Relaxed structures from a DFT study of Bi on Si's site next to Ge on Si's site in Si (Fd-3m)

They can include metastable forms, forms that only their symmetry keeps from distorting, and reference structures, such as a clean host or a free molecule. Many lattices were held, and may come from another functional. Learned potentials proposed many of the starting structures, and made any amorphous part.

A supercell with the defect (1 Bi, 1 Ge and 214 Si atoms, charge +1), relaxed in r2SCAN:
216
Lattice="16.3327 0 0 0 0 16.3327 0 -16.3327 0" pbc="T T T"
Si 11.566 -15.652 0.683
Si 0.683 -15.65 0.685
Si 6.131 -15.649 0.686
Si 3.406 -12.927 0.683
Si 8.847 -12.929 0.681
Si 14.29 -12.928 0.683
Si 0.683 -10.202 0.686
Si 6.125 -10.207 0.681
Si 11.567 -10.208 0.681
Si 3.404 -7.486 0.681
Si 8.845 -7.487 0.682
Si 14.287 -7.494 0.688
Si 0.681 -4.767 0.683
Si 6.124 -4.766 0.681
Si 11.565 -4.768 0.684
Si 3.405 -2.042 0.683
Si 8.84 -2.045 0.687
Si 14.288 -2.044 0.685
Si 4.766 -14.288 2.041
Si 10.207 -14.289 2.041
Si 15.652 -14.288 2.041
Si 2.045 -11.565 2.04
Si 7.486 -11.568 2.041
Si 12.928 -11.567 2.04
Si 4.765 -8.846 2.041
Si 10.207 -8.847 2.041
Si 15.652 -8.849 2.04
Si 2.044 -6.126 2.041
Si 7.486 -6.126 2.042
Si 12.927 -6.127 2.042
Si 4.765 -3.405 2.041
Si 10.205 -3.405 2.041
Si 15.652 -3.405 2.041
Si 2.044 -0.68 2.041
Si 7.488 -0.68 2.04
Si 12.927 -0.68 2.041
Si 3.406 -15.651 3.399
Si 8.841 -15.65 3.396
Si 14.288 -15.65 3.399
Si 0.681 -12.925 3.397
Si 6.125 -12.928 3.402
Si 11.566 -12.927 3.4
Si 3.404 -10.207 3.402
Si 8.846 -10.207 3.402
Si 14.288 -10.202 3.396
Si 0.683 -7.496 3.393
Si 6.125 -7.486 3.402
Si 11.567 -7.486 3.403
Si 3.405 -4.766 3.401
Si 8.846 -4.766 3.403
Si 14.289 -4.767 3.4
Si 0.682 -2.044 3.398
Si 6.135 -2.045 3.393
Si 11.564 -2.042 3.398
Si 15.655 -11.552 4.747
Si 15.649 -6.146 4.742
Si 4.786 -0.677 4.742
Si 10.191 -0.683 4.747
Si 2.047 -14.281 4.753
Si 7.486 -14.288 4.761
Si 12.928 -14.288 4.757
Si 4.766 -11.567 4.762
Si 10.207 -11.567 4.762
Si 2.044 -8.847 4.761
Si 7.486 -8.846 4.762
Si 12.928 -8.847 4.761
Si 4.765 -6.125 4.763
Si 10.207 -6.126 4.762
Si 2.043 -3.404 4.757
Si 7.487 -3.404 4.762
Si 12.922 -3.406 4.755
Si 15.653 -0.681 4.751
Si 6.128 -15.651 6.122
Si 0.679 -15.644 6.101
Si 11.54 -15.646 6.097
Si 3.404 -12.928 6.123
Si 8.844 -12.927 6.122
Si 14.285 -12.901 6.097
Si 0.681 -10.205 6.122
Si 6.125 -10.207 6.123
Si 11.565 -10.205 6.122
Si 3.405 -7.488 6.122
Si 8.846 -7.486 6.123
Si 14.29 -7.489 6.122
Si 0.684 -4.798 6.091
Si 6.127 -4.766 6.123
Si 11.567 -4.765 6.124
Si 3.437 -2.046 6.091
Si 8.844 -2.042 6.123
Si 14.284 -2.039 6.104
Si 15.666 -14.245 7.441
Si 15.614 -3.47 7.419
Si 12.885 -0.691 7.442
Si 2.111 -0.637 7.417
Si 4.774 -14.281 7.48
Si 10.201 -14.288 7.483
Si 2.046 -11.564 7.482
Si 7.487 -11.565 7.483
Si 12.927 -11.562 7.483
Si 4.766 -8.847 7.483
Si 10.205 -8.847 7.483
Si 15.652 -8.847 7.483
Si 2.043 -6.131 7.484
Si 7.487 -6.126 7.483
Si 12.922 -6.133 7.482
Si 4.77 -3.404 7.484
Si 10.204 -3.405 7.483
Si 7.486 -0.68 7.483
Si 14.139 -15.497 8.696
Ge 0.844 -2.201 8.684
Si 3.426 -15.645 8.848
Si 8.842 -15.65 8.845
Si 0.679 -12.914 8.848
Si 6.13 -12.925 8.847
Si 11.538 -12.9 8.841
Si 3.405 -10.205 8.847
Si 8.841 -10.202 8.845
Si 14.288 -10.204 8.845
Si 0.683 -7.491 8.845
Si 6.135 -7.496 8.844
Si 11.564 -7.491 8.847
Si 3.437 -4.798 8.843
Si 8.844 -4.766 8.847
Si 6.13 -2.044 8.845
Si 11.554 -2.039 8.85
Si 14.285 -4.785 8.85
Si 7.486 -14.288 10.208
Si 2.086 -14.245 10.194
Si 12.883 -14.244 10.219
Si 4.781 -11.552 10.205
Si 10.191 -11.552 10.211
Si 15.652 -11.557 10.208
Si 2.044 -8.847 10.208
Si 7.487 -8.849 10.208
Si 12.927 -8.847 10.208
Si 4.786 -6.146 10.211
Si 10.191 -6.142 10.206
Si 15.652 -6.138 10.208
Si 2.109 -3.47 10.246
Si 7.486 -3.405 10.208
Si 12.883 -3.447 10.196
Si 4.776 -0.681 10.207
Si 10.196 -0.68 10.208
Bi 15.636 -0.671 10.224
Si 11.556 -15.655 11.567
Si 6.129 -15.65 11.571
Si 3.43 -12.902 11.576
Si 8.844 -12.928 11.57
Si 14.293 -12.917 11.567
Si 0.683 -10.204 11.572
Si 6.131 -10.202 11.572
Si 11.566 -10.206 11.57
Si 3.405 -7.489 11.57
Si 8.84 -7.494 11.573
Si 14.288 -7.491 11.572
Si 0.677 -4.785 11.575
Si 6.128 -4.767 11.571
Si 11.539 -4.793 11.577
Si 3.423 -2.04 11.576
Si 8.842 -2.044 11.572
Si 0.832 -15.497 11.721
Si 14.132 -2.197 11.728
Si 4.77 -14.288 12.932
Si 10.205 -14.288 12.933
Si 2.044 -11.562 12.933
Si 7.487 -11.568 12.932
Si 12.927 -11.566 12.933
Si 4.766 -8.847 12.932
Si 10.207 -8.848 12.932
Si 15.652 -8.847 12.933
Si 2.046 -6.133 12.938
Si 7.486 -6.127 12.933
Si 12.927 -6.132 12.933
Si 4.773 -3.407 12.938
Si 10.2 -3.405 12.933
Si 7.486 -0.68 12.933
Si 15.641 -14.244 12.977
Si 15.664 -3.448 12.977
Si 2.085 -0.691 12.975
Si 12.882 -0.669 12.978
Si 8.844 -15.652 14.294
Si 14.293 -15.655 14.304
Si 3.43 -15.647 14.32
Si 0.686 -12.9 14.321
Si 6.127 -12.927 14.294
Si 11.568 -12.93 14.292
Si 3.406 -10.206 14.295
Si 8.846 -10.208 14.293
Si 14.29 -10.206 14.294
Si 0.68 -7.491 14.296
Si 6.124 -7.487 14.293
Si 11.565 -7.489 14.295
Si 3.403 -4.765 14.293
Si 8.843 -4.768 14.295
Si 14.283 -4.793 14.321
Si 0.678 -2.039 14.306
Si 6.129 -2.042 14.297
Si 11.538 -2.049 14.323
Si 2.044 -14.288 15.659
Si 7.487 -14.289 15.653
Si 12.927 -14.288 15.655
Si 4.765 -11.568 15.653
Si 10.207 -11.568 15.653
Si 15.649 -11.552 15.669
Si 2.044 -8.847 15.655
Si 7.486 -8.847 15.653
Si 12.928 -8.848 15.653
Si 4.765 -6.126 15.653
Si 10.207 -6.126 15.654
Si 15.654 -6.142 15.67
Si 2.045 -3.405 15.656
Si 7.486 -3.405 15.655
Si 12.927 -3.405 15.66
Si 4.78 -0.683 15.669
Si 10.19 -0.678 15.67
Si 15.652 -0.68 15.665
